Relaxed crystal structures

AlBr3 (P21/c), relaxed in r2SCAN+rVV10:
{"group": "P2_1/a", "cell": {"a": 10.08, "b": 6.902, "c": 7.443, "beta": 96.87}, "sites": [["Al", "4e", 0.0496, 0.095, 0.2007], ["Br", "4e", 0.1521, 0.0713, 0.9215], ["Br", "4e", 0.1693, 0.9128, 0.4108], ["Br", "4e", 0.0059, 0.4067, 0.251]]}

ScAlCl6 (R3), relaxed in r2SCAN+rVV10:
{"group": "R3", "cell": {"a": 6.149, "c": 17.418}, "sites": [["Al", "3a", 0, 0, 0.3333], ["Sc", "3a", 0, 0, 0.666], ["Cl", "9b", 0.3477, 0.3664, 0.0779], ["Cl", "9b", 0.6353, 0.6557, 0.9219]]}

InAlCl6 (C2), relaxed in r2SCAN+rVV10:
{"group": "C2", "cell": {"a": 6.189, "b": 10.715, "c": 6.179, "beta": 109.15}, "sites": [["Al", "2a", 0, 0.1667, 0], ["In", "2a", 0, 0.8339, 0], ["Cl", "4c", 0.2215, 0.0117, 0.2372], ["Cl", "4c", 0.23, 0.1706, 0.7681], ["Cl", "4c", 0.2642, 0.8174, 0.7646]]}

AlBr2F (Immm), relaxed in r2SCAN+rVV10:
{"group": "Immm", "cell": {"a": 3.664, "b": 3.546, "c": 12.819}, "sites": [["Al", "2a", 0, 0, 0], ["F", "2b", 0.5, 0, 0], ["Br", "4j", 0, 0.5, 0.1356]]}

LaAl3Br12 (P3121), relaxed in r2SCAN+rVV10:
{"group": "P3_121", "cell": {"a": 10.309, "c": 18.483}, "sites": [["La", "3a", 0.2755, 0, "1/3"], ["Al", "3b", 0.8928, 0, "5/6"], ["Al", "6c", 0.6823, 0.3121, 0.391], ["Br", "6c", 0.2179, 0.2497, 0.398], ["Br", "6c", 0.0766, 0.8756, 0.472], ["Br", "6c", 0.5104, 0.0808, 0.4473], ["Br", "6c", 0.5393, 0.3013, 0.2892], ["Br", "6c", 0.8851, 0.3024, 0.3529], ["Br", "6c", 0.7179, 0.5034, 0.4631]]}

Al2Br3Cl3 (P31m), relaxed in r2SCAN+rVV10:
{"group": "P31m", "cell": {"a": 6.138, "c": 6.076}, "sites": [["Al", "2b", "1/3", "2/3", 0], ["Cl", "3c", 0.6255, 0, 0.7827], ["Br", "3c", 0.3403, 0, 0.2365]]}

GaAlCl6 (P312), relaxed in r2SCAN+rVV10:
{"group": "P312", "cell": {"a": 5.957, "c": 5.876}, "sites": [["Al", "1c", "1/3", "2/3", 0], ["Ga", "1e", "2/3", "1/3", 0], ["Cl", "6l", 0.3518, 0.3574, 0.2276]]}
